Relaxed crystal structures

ScNiGa2 (Cmcm), relaxed in PBE:
{"group": "Cmcm", "cell": {"a": 4.052, "b": 9.592, "c": 6.474}, "sites": [["Sc", "4c", 0, 0.0756, 0.25], ["Ni", "4c", 0, 0.7935, 0.25], ["Ga", "8f", 0, 0.3629, 0.0497]]}

ScNiP (Pnma), relaxed in PBE:
{"group": "Pnma", "cell": {"a": 6.341, "b": 3.74, "c": 7.097}, "sites": [["Sc", "4c", 0.0212, 0.25, 0.6844], ["Ni", "4c", 0.1403, 0.25, 0.0607], ["P", "4c", 0.2662, 0.25, 0.3811]]}

ScNiC2 (P4/nmm), relaxed in PBE:
{"group": "P4/nmm", "origin": 2, "cell": {"a": 3.371, "c": 7.266}, "sites": [["Sc", "2c", 0.25, 0.25, 0.6562], ["Ni", "2a", 0.75, 0.25, 0], ["C", "2c", 0.25, 0.25, 0.1641], ["C", "2c", 0.25, 0.25, 0.3532]]}

Sc4Ni5Bi4 (P-43m), relaxed in PBE:
{"group": "P-43m", "cell": {"a": 6.308}, "sites": [["Sc", "4e", 0.2487, 0.2487, 0.2487], ["Bi", "4e", 0.7525, 0.7525, 0.7525], ["Ni", "1a", 0, 0, 0], ["Ni", "3c", 0, 0.5, 0.5], ["Ni", "1b", 0.5, 0.5, 0.5]]}

Sc5Ni4Sb5 (I-4), relaxed in PBE:
{"group": "I-4", "cell": {"a": 9.631, "c": 6.086}, "sites": [["Ni", "8g", 0.1994, 0.4002, 0.0015], ["Sb", "2c", 0, 0.5, 0.25], ["Sb", "8g", 0.204, 0.8966, 0.2583], ["Sc", "2d", 0, 0.5, 0.75], ["Sc", "8g", 0.1905, 0.9053, 0.7642]]}

ScNiP (P63/mmc), relaxed in PBE:
{"group": "P6_3/mmc", "cell": {"a": 3.8, "c": 7.163}, "sites": [["Sc", "2a", 0, 0, 0], ["Ni", "2c", "1/3", "2/3", 0.25], ["P", "2d", "1/3", "2/3", 0.75]]}

Sc7Ni6Sb7 (R3), relaxed in PBE:
{"group": "R3", "cell": {"a": 11.407, "c": 10.566}, "sites": [["Ni", "9b", 0.4296, 0.1441, 0], ["Ni", "9b", 0.5726, 0.8589, 0.0009], ["Sc", "3a", 0, 0, 0.76], ["Sc", "9b", 0.2272, 0.1819, 0.0795], ["Sc", "9b", 0.4291, 0.1434, 0.7511], ["Sb", "3a", 0, 0, 0.2539], ["Sb", "9b", 0.7574, 0.8071, 0.9146], ["Sb", "9b", 0.572, 0.8585, 0.2513]]}

Sc7Ni6Sb7 (I-4m2), relaxed in PBE:
{"group": "I-4m2", "cell": {"a": 4.308, "c": 42.754}, "sites": [["Ni", "4e", 0, 0, 0.1424], ["Ni", "4e", 0, 0, 0.2859], ["Ni", "4e", 0, 0, 0.4288], ["Sb", "4f", 0, 0.5, 0.0359], ["Sb", "4f", 0, 0.5, 0.1783], ["Sb", "4f", 0, 0.5, 0.8936], ["Sb", "2d", 0, 0.5, 0.75], ["Sc", "4f", 0, 0.5, 0.9668], ["Sc", "4f", 0, 0.5, 0.8218], ["Sc", "4f", 0, 0.5, 0.1067], ["Sc", "2c", 0, 0.5, 0.25]]}

Sc3NiC4 (Immm), relaxed in PBE:
{"group": "Immm", "cell": {"a": 3.449, "b": 4.37, "c": 11.895}, "sites": [["Ni", "2a", 0, 0, 0], ["Sc", "2c", 0.5, 0.5, 0], ["Sc", "4j", 0.5, 0, 0.1873], ["C", "8l", 0, 0.3337, 0.1241]]}

ScNiP (P-62m), relaxed in PBE:
{"group": "P-62m", "cell": {"a": 6.27, "c": 3.718}, "sites": [["Sc", "3f", 0.5866, 0, 0], ["Ni", "3g", 0.251, 0, 0.5], ["P", "1a", 0, 0, 0], ["P", "2d", "1/3", "2/3", 0.5]]}
